Relaxed structures: Fm-3m NbC(100) on C2/m Ni3Sn4(100)

8 cells of NbC(100) on 4 of Ni3Sn4(100), with [01-1] along [011]; the film is strained by +4.1% and +0.8% in the plane and −0.7% along its normal. The learned potential PET-MAD placed the film on the substrate, for up to three pairs of terminations. DFT then relaxed up to 6 Å on each side of the interface, with the rest of the substrate held and the rest of the film rigid, and the same atoms of each slab alone.

The interface (48 C, 48 Nb, 24 Ni and 32 Sn atoms), relaxed in r2SCAN+rVV10:
152
Lattice="4.0406 5.2005 0 -8.0812 10.401 0 0 0 38.4" pbc="T T F"
Sn -2.023 5.794 7.375
Sn 2.018 5.794 7.375
Sn -6.063 10.994 7.375
Sn -2.023 10.994 7.375
Sn -0.004 3.583 8.31
Sn -4.044 8.783 8.31
Sn -0.004 8.783 8.31
Sn -4.044 13.984 8.31
Ni -0.004 1.033 9.093
Ni -4.044 6.234 9.093
Ni -0.004 6.234 9.093
Ni -4.044 11.434 9.093
Ni -2.021 4.712 9.827
Ni 2.02 4.712 9.827
Ni -6.061 9.912 9.827
Ni -2.021 9.912 9.827
Sn -2.023 7.347 10.274
Sn 2.018 7.347 10.274
Sn -6.064 12.547 10.274
Sn -2.023 12.547 10.274
Sn -0.001 4.986 11.442
Sn -4.042 10.187 11.442
Sn -0.001 10.187 11.442
Sn -4.042 15.387 11.442
Ni -2.021 3.622 12.319
Ni 2.019 3.622 12.319
Ni -6.062 8.822 12.319
Ni -2.021 8.822 12.319
Sn -4.082 7.453 13.132
Sn -0.018 2.226 13.197
Sn 0.033 7.459 13.208
Sn -4.015 12.609 13.203
Sn -2.064 5.147 14.269
Sn 2.051 5.097 14.3
Sn -6.066 10.355 14.315
Sn -1.912 10.313 14.39
Ni -2.049 7.781 14.67
Ni 1.989 7.783 14.946
Ni -6.048 7.885 14.901
Ni -6.052 12.968 14.895
Ni -0.008 6.117 15.441
Ni -3.97 6.398 15.516
Ni -0.053 1.037 15.582
Ni -4 11.458 15.579
Sn -0.039 3.625 16.242
Sn -4.041 14.057 16.378
Sn -3.971 8.978 16.465
Sn -3.193 4.386 16.923
Sn -1.315 7.578 17.049
Sn -1.836 11.827 17.106
Sn 1.777 6.403 17.19
Sn -6.143 11.758 17.167
Ni -0.68 5.205 18.105
Ni -3.49 6.738 18.14
Ni -0.172 0.257 18.166
Ni -3.937 11.086 18.173
C 1.702 2.912 19.911
C -0.809 4.854 19.925
C 1.2 7.484 19.921
Nb -0.529 2.6 20.006
Nb -3.119 4.463 20.023
Nb 1.476 5.174 20.016
C 3.741 5.489 19.983
C -3.371 6.802 19.976
Nb -1.069 7.191 20.041
C -5.879 8.728 19.958
Nb -3.646 9.032 20.038
C -1.326 9.385 19.962
Nb -6.116 11.017 20.039
C -3.863 11.326 19.985
Nb -1.608 11.642 20.038
Nb -4.096 13.607 20.011
C -0.559 2.573 22.101
C -3.094 4.514 22.131
Nb -0.821 4.855 22.133
C 1.452 5.171 22.124
Nb 3.731 5.496 22.146
C -1.076 7.121 22.147
C -3.613 9.06 22.134
C -4.106 13.616 22.119
Nb 1.718 2.907 22.174
Nb -3.353 6.78 22.155
Nb 1.192 7.44 22.173
Nb -5.896 8.727 22.183
Nb -1.319 9.402 22.19
C -6.127 11.019 22.153
Nb -3.859 11.333 22.161
C -1.584 11.661 22.16
Nb -0.567 2.573 24.358
C 1.701 2.897 24.385
Nb -3.092 4.512 24.361
C -0.821 4.845 24.373
Nb 1.454 5.177 24.357
C 3.722 5.498 24.377
C -3.35 6.792 24.38
Nb -1.073 7.114 24.361
C 1.201 7.448 24.385
C -5.875 8.745 24.394
Nb -3.606 9.062 24.365
C -1.331 9.389 24.395
Nb -6.131 11.02 24.372
C -3.857 11.343 24.381
Nb -1.586 11.665 24.373
Nb -4.108 13.621 24.362
C -0.571 2.568 26.584
Nb 1.702 2.893 26.584
C -3.096 4.518 26.584
Nb -0.823 4.843 26.584
C 1.45 5.168 26.584
Nb 3.723 5.493 26.584
Nb -3.348 6.793 26.584
C -1.076 7.118 26.584
Nb 1.197 7.444 26.584
Nb -5.874 8.744 26.584
C -3.601 9.069 26.584
Nb -1.328 9.394 26.584
C -6.126 11.019 26.584
Nb -3.853 11.344 26.584
C -1.581 11.669 26.584
C -4.106 13.619 26.584
Nb -0.569 2.57 28.769
C 1.703 2.894 28.83
Nb -3.095 4.52 28.769
C -0.822 4.844 28.83
Nb 1.451 5.17 28.769
C 3.723 5.494 28.83
C -3.348 6.794 28.83
Nb -1.074 7.12 28.769
C 1.198 7.444 28.83
C -5.873 8.744 28.83
Nb -3.6 9.07 28.769
C -1.328 9.394 28.83
Nb -6.125 11.021 28.769
C -3.853 11.344 28.83
Nb -1.579 11.671 28.769
Nb -4.105 13.621 28.769
Nb 1.703 2.895 30.873
Nb -0.823 4.846 30.873
Nb 3.723 5.496 30.873
Nb -3.348 6.796 30.873
Nb 1.198 7.446 30.873
Nb -5.873 8.746 30.873
Nb -1.328 9.396 30.873
Nb -3.853 11.346 30.873
C -0.569 2.567 31.07
C -3.095 4.517 31.07
C 1.451 5.167 31.07
C -1.075 7.117 31.07
C -3.6 9.068 31.07
C -6.125 11.018 31.07
C -1.579 11.668 31.07
C -4.105 13.618 31.07

The strained slab of Fm-3m NbC(100) alone (48 C and 48 Nb atoms), relaxed in r2SCAN+rVV10:
96
Lattice="4.0406 5.2005 0 -8.0812 10.401 0 0 0 25.6" pbc="T T F"
C 1.714 2.895 7.236
C -0.811 4.845 7.236
C 3.734 5.495 7.236
C -3.337 6.795 7.236
C 1.209 7.445 7.236
C -5.862 8.745 7.236
C -1.316 9.396 7.236
C -3.842 11.346 7.236
Nb -0.559 2.57 7.399
Nb -3.084 4.52 7.399
Nb 1.462 5.17 7.399
Nb -1.064 7.12 7.399
Nb -3.589 9.07 7.399
Nb -6.114 11.021 7.399
Nb -1.569 11.671 7.399
Nb -4.094 13.621 7.399
C -0.559 2.57 9.451
Nb 1.714 2.895 9.512
C -3.084 4.52 9.451
Nb -0.811 4.845 9.512
C 1.462 5.17 9.451
Nb 3.734 5.495 9.512
Nb -3.337 6.795 9.512
C -1.064 7.12 9.451
Nb 1.209 7.445 9.512
Nb -5.862 8.745 9.512
C -3.589 9.071 9.451
Nb -1.316 9.396 9.512
C -6.115 11.021 9.451
Nb -3.842 11.346 9.512
C -1.569 11.671 9.451
C -4.094 13.621 9.451
Nb -0.559 2.57 11.678
C 1.714 2.895 11.716
Nb -3.084 4.52 11.678
C -0.811 4.845 11.716
Nb 1.461 5.171 11.678
C 3.734 5.495 11.716
C -3.337 6.795 11.716
Nb -1.064 7.121 11.678
C 1.209 7.446 11.716
C -5.862 8.746 11.716
Nb -3.589 9.071 11.678
C -1.317 9.396 11.716
Nb -6.115 11.021 11.678
C -3.842 11.346 11.716
Nb -1.569 11.671 11.678
Nb -4.095 13.621 11.678
C -0.559 2.57 13.913
Nb 1.714 2.895 13.913
C -3.084 4.52 13.913
Nb -0.811 4.845 13.913
C 1.462 5.17 13.913
Nb 3.734 5.495 13.913
Nb -3.337 6.795 13.913
C -1.064 7.12 13.913
Nb 1.209 7.445 13.913
Nb -5.862 8.745 13.913
C -3.589 9.07 13.913
Nb -1.316 9.396 13.913
C -6.114 11.021 13.913
Nb -3.842 11.346 13.913
C -1.569 11.671 13.913
C -4.094 13.621 13.913
Nb -0.557 2.572 16.098
Nb -3.083 4.522 16.098
Nb 1.463 5.172 16.098
Nb -1.062 7.122 16.098
Nb -3.588 9.072 16.098
Nb -6.113 11.023 16.098
Nb -1.568 11.673 16.098
Nb -4.093 13.623 16.098
C 1.715 2.895 16.159
C -0.811 4.846 16.159
C 3.735 5.496 16.159
C -3.336 6.796 16.159
C 1.21 7.446 16.159
C -5.861 8.746 16.159
C -1.316 9.396 16.159
C -3.841 11.346 16.159
Nb 1.714 2.897 18.202
Nb -0.811 4.847 18.202
Nb 3.735 5.497 18.202
Nb -3.336 6.798 18.202
Nb 1.209 7.448 18.202
Nb -5.862 8.748 18.202
Nb -1.316 9.398 18.202
Nb -3.841 11.348 18.202
C -0.558 2.569 18.398
C -3.083 4.519 18.398
C 1.463 5.169 18.398
C -1.063 7.119 18.398
C -3.588 9.069 18.398
C -6.113 11.02 18.398
C -1.568 11.67 18.398
C -4.093 13.62 18.398

The interface (48 C, 48 Nb, 24 Ni and 32 Sn atoms), relaxed in r2SCAN+rVV10:
152
Lattice="4.0406 5.2005 0 -8.0812 10.401 0 0 0 38.4" pbc="T T F"
Sn -2.022 3.26 7.277
Sn 2.019 3.26 7.277
Sn -6.062 8.461 7.277
Sn -2.022 8.461 7.277
Ni -0.002 2.052 8.194
Ni -4.043 7.253 8.194
Ni -0.002 7.253 8.194
Ni -4.043 12.453 8.194
Sn -2.021 5.788 8.858
Sn 2.02 5.788 8.858
Sn -6.061 10.989 8.858
Sn -2.021 10.989 8.858
Sn -0.001 3.597 10.074
Sn -4.042 8.798 10.074
Sn -0.001 8.798 10.074
Sn -4.042 13.998 10.074
Ni -0.002 0.982 10.618
Ni -4.043 6.183 10.618
Ni -0.002 6.183 10.618
Ni -4.043 11.383 10.618
Ni -2.021 4.711 11.387
Ni 2.02 4.711 11.387
Ni -6.062 9.911 11.387
Ni -2.021 9.911 11.387
Sn -2.023 7.305 11.902
Sn 2.017 7.305 11.902
Sn -6.064 12.505 11.902
Sn -2.023 12.505 11.902
Sn -0.015 4.98 13.078
Sn -4.014 10.209 13.056
Sn 0.013 10.207 13.072
Sn -4.065 15.409 13.059
Ni -2.046 3.595 13.949
Ni 1.999 3.613 13.947
Ni -6.053 8.851 13.882
Ni -1.971 8.858 13.961
Sn -4.011 7.443 14.649
Sn -0.039 2.205 14.711
Sn 0 7.352 14.713
Sn -4.047 12.636 14.673
Sn -6.004 10.368 15.909
Sn -2.17 5.102 16.037
Sn 2.054 5.098 16.058
Sn -1.887 10.404 16.136
Ni -6.041 7.792 16.191
Ni -2.063 7.69 16.293
Ni 1.985 7.663 16.437
Ni -6.06 12.937 16.362
Ni 0.078 0.954 17.102
Ni -0.079 6.016 17.085
Sn -3.959 8.875 17.585
Sn -0.052 3.466 17.698
Sn -0.087 8.494 17.69
Sn -3.947 13.778 17.665
Ni -5.687 11.47 18.267
Ni -1.348 12.033 18.255
C -0.151 2.973 19.968
C -2.65 4.954 20.014
C 1.887 5.561 20.002
C -0.662 7.496 19.98
C -3.169 9.468 19.957
C -3.685 14.023 19.956
Nb 0.049 0.671 20.051
Nb 2.111 3.342 20.124
Nb -0.401 5.292 20.113
C -5.208 6.83 20.06
Nb -2.864 7.169 20.106
Nb 1.638 7.816 20.109
Nb -5.48 9.124 20.111
Nb -0.881 9.807 20.131
C -5.7 11.393 20.068
Nb -3.446 11.677 20.111
C 0.093 0.684 22.179
Nb -0.164 2.939 22.229
C 2.117 3.294 22.199
Nb -2.674 4.897 22.247
C -0.395 5.243 22.209
Nb -5.19 6.869 22.224
C -2.919 7.18 22.194
Nb -0.638 7.541 22.242
C 1.616 7.851 22.204
C -5.45 9.128 22.209
Nb -3.185 9.45 22.239
C -0.899 9.792 22.225
Nb -5.738 11.375 22.211
C -3.445 11.732 22.2
Nb -3.68 14.031 22.233
Nb 1.884 5.601 22.259
Nb 0.096 0.692 24.428
C -0.146 2.963 24.444
Nb 2.122 3.286 24.422
Nb -0.395 5.237 24.424
C -5.204 6.858 24.448
Nb -2.924 7.192 24.425
Nb 1.624 7.83 24.424
Nb -5.463 9.14 24.436
C -3.18 9.462 24.45
Nb -0.907 9.786 24.432
C -5.705 11.413 24.445
Nb -3.434 11.726 24.428
C -3.687 14.008 24.444
C -2.666 4.916 24.457
C 1.872 5.553 24.459
C -0.655 7.509 24.45
C 0.103 0.686 26.649
Nb -0.15 2.961 26.649
C 2.123 3.286 26.649
Nb -2.675 4.911 26.649
C -0.402 5.236 26.649
Nb 1.871 5.561 26.649
Nb -5.2 6.861 26.649
C -2.927 7.186 26.649
Nb -0.655 7.511 26.649
C 1.618 7.836 26.649
C -5.453 9.136 26.649
Nb -3.18 9.461 26.649
C -0.907 9.786 26.649
Nb -5.705 11.412 26.649
C -3.433 11.736 26.649
Nb -3.685 14.012 26.649
Nb 0.104 0.687 28.834
Nb 2.124 3.288 28.834
Nb -0.401 5.238 28.834
Nb -2.926 7.188 28.834
Nb 1.619 7.838 28.834
Nb -5.452 9.138 28.834
Nb -0.906 9.788 28.834
Nb -3.431 11.738 28.834
C -0.149 2.961 28.895
C -2.674 4.911 28.895
C 1.871 5.561 28.895
C -5.2 6.862 28.895
C -0.654 7.512 28.895
C -3.18 9.462 28.895
C -5.705 11.412 28.895
C -3.685 14.012 28.895
Nb -0.149 2.963 30.938
Nb -2.675 4.913 30.938
Nb 1.871 5.563 30.938
Nb -5.2 6.863 30.938
Nb -0.654 7.513 30.938
Nb -3.18 9.464 30.938
Nb -5.705 11.414 30.938
Nb -3.685 14.014 30.938
C 0.104 0.684 31.134
C 2.124 3.285 31.134
C -0.401 5.235 31.134
C -2.926 7.185 31.134
C 1.619 7.835 31.134
C -5.452 9.135 31.134
C -0.906 9.785 31.134
C -3.432 11.736 31.134

The interface (48 C, 48 Nb, 24 Ni and 32 Sn atoms), relaxed in r2SCAN+rVV10:
152
Lattice="4.0406 5.2005 0 -8.0812 10.401 0 0 0 38.4" pbc="T T F"
Sn -0.003 3.753 7.397
Sn -4.043 8.953 7.397
Sn -0.003 8.953 7.397
Sn -4.043 14.154 7.397
Ni 0 1.063 8.182
Ni -4.041 6.263 8.182
Ni 0 6.264 8.182
Ni -4.041 11.464 8.182
Ni -2.022 4.776 8.854
Ni 2.018 4.776 8.854
Ni -6.063 9.976 8.854
Ni -2.022 9.976 8.854
Sn -2.022 7.406 9.149
Sn 2.018 7.406 9.149
Sn -6.063 12.607 9.149
Sn -2.022 12.607 9.149
Sn -0.001 4.99 10.468
Sn -4.041 10.19 10.468
Sn -0.001 10.19 10.468
Sn -4.041 15.391 10.468
Ni -2.02 3.611 11.302
Ni 2.02 3.611 11.302
Ni -6.061 8.811 11.302
Ni -2.02 8.811 11.302
Sn 0 2.22 12.109
Sn -4.041 7.42 12.109
Sn 0 7.421 12.109
Sn -4.041 12.621 12.109
Sn -2.057 5.12 13.305
Sn 2.018 5.159 13.296
Sn -6.071 10.372 13.276
Sn -2.003 10.35 13.283
Ni -2.002 7.686 13.779
Ni 1.993 7.724 13.834
Ni -2.005 12.927 13.8
Ni -6.063 12.951 13.809
Ni -4.043 6.234 14.621
Ni -4.031 11.465 14.621
Ni -0.003 1.066 14.707
Ni -0.01 6.248 14.71
Sn -4.018 8.836 14.979
Sn -0.029 3.669 15.098
Sn -4.01 14.04 15.069
Sn -0.095 8.874 15.207
Sn -2.069 6.316 16.264
Sn 1.969 6.438 16.298
Sn -6.049 11.725 16.28
Sn -1.928 11.669 16.318
Ni -3.982 10.36 16.959
Ni -4.061 15.494 17.126
Sn -2.387 8.627 17.716
Sn -5.988 9.031 17.686
Sn -2.154 3.616 17.752
Sn 1.973 3.776 17.765
Ni -0.175 5.276 17.946
Ni -0.339 10.099 17.945
C -0.279 5.834 19.811
C -0.77 10.399 19.827
C 0.205 1.26 19.906
C -2.827 7.763 19.865
C -5.351 9.731 19.923
C -3.346 12.291 19.923
C -2.293 3.165 19.959
C 2.239 3.831 19.997
Nb -2.507 5.567 20.035
Nb -0.486 8.086 20.041
Nb -0.041 3.448 20.084
Nb 2.014 6.102 20.054
Nb -5.121 7.385 20.054
Nb -3.165 10.131 20.064
Nb -5.619 11.967 20.096
Nb -3.604 14.607 20.057
C -2.554 5.486 22.127
Nb -0.286 5.838 22.15
C 1.975 6.13 22.134
C -5.087 7.432 22.136
Nb -2.806 7.768 22.149
C -0.547 8.106 22.124
Nb -0.79 10.363 22.134
Nb 0.187 1.21 22.212
Nb -2.322 3.208 22.172
C -0.04 3.524 22.162
Nb 2.251 3.87 22.196
Nb -5.374 9.67 22.181
C -3.083 10.047 22.154
C -5.604 11.982 22.152
Nb -3.299 12.352 22.199
C -3.58 14.58 22.173
C 0.21 1.267 24.399
C -2.313 3.213 24.385
Nb -0.047 3.543 24.369
C 2.227 3.856 24.399
Nb -2.567 5.497 24.351
C -0.292 5.812 24.365
Nb 1.984 6.134 24.364
Nb -5.08 7.439 24.358
C -2.816 7.765 24.375
Nb -0.544 8.082 24.352
C -5.341 9.708 24.392
Nb -3.079 10.026 24.354
C -0.792 10.361 24.362
Nb -5.607 11.981 24.364
C -3.327 12.305 24.395
Nb -3.575 14.581 24.379
Nb 0.212 1.261 26.587
Nb -2.313 3.211 26.587
C -0.041 3.536 26.587
Nb 2.232 3.861 26.587
C -2.566 5.486 26.587
Nb -0.293 5.811 26.587
C 1.98 6.136 26.587
C -5.091 7.436 26.587
Nb -2.818 7.761 26.587
C -0.546 8.086 26.587
Nb -5.344 9.711 26.587
C -3.071 10.036 26.587
Nb -0.798 10.361 26.587
C -5.596 11.987 26.587
Nb -3.324 12.312 26.587
C -3.576 14.587 26.587
C 0.213 1.261 28.833
C -2.313 3.211 28.833
Nb -0.039 3.538 28.773
C 2.233 3.861 28.833
Nb -2.565 5.488 28.773
C -0.293 5.811 28.833
Nb 1.981 6.138 28.773
Nb -5.09 7.438 28.773
C -2.818 7.762 28.833
Nb -0.544 8.088 28.773
C -5.343 9.712 28.833
Nb -3.07 10.038 28.773
C -0.798 10.362 28.833
Nb -5.595 11.988 28.773
C -3.323 12.312 28.833
Nb -3.575 14.589 28.773
Nb 0.212 1.263 30.877
Nb -2.313 3.213 30.877
Nb 2.233 3.863 30.877
Nb -0.293 5.813 30.877
Nb -2.818 7.763 30.877
Nb -5.343 9.714 30.877
Nb -0.798 10.364 30.877
Nb -3.323 12.314 30.877
C -0.039 3.535 31.073
C -2.565 5.485 31.073
C 1.981 6.135 31.073
C -5.09 7.435 31.073
C -0.545 8.085 31.073
C -3.07 10.035 31.073
C -5.595 11.986 31.073
C -3.575 14.586 31.073
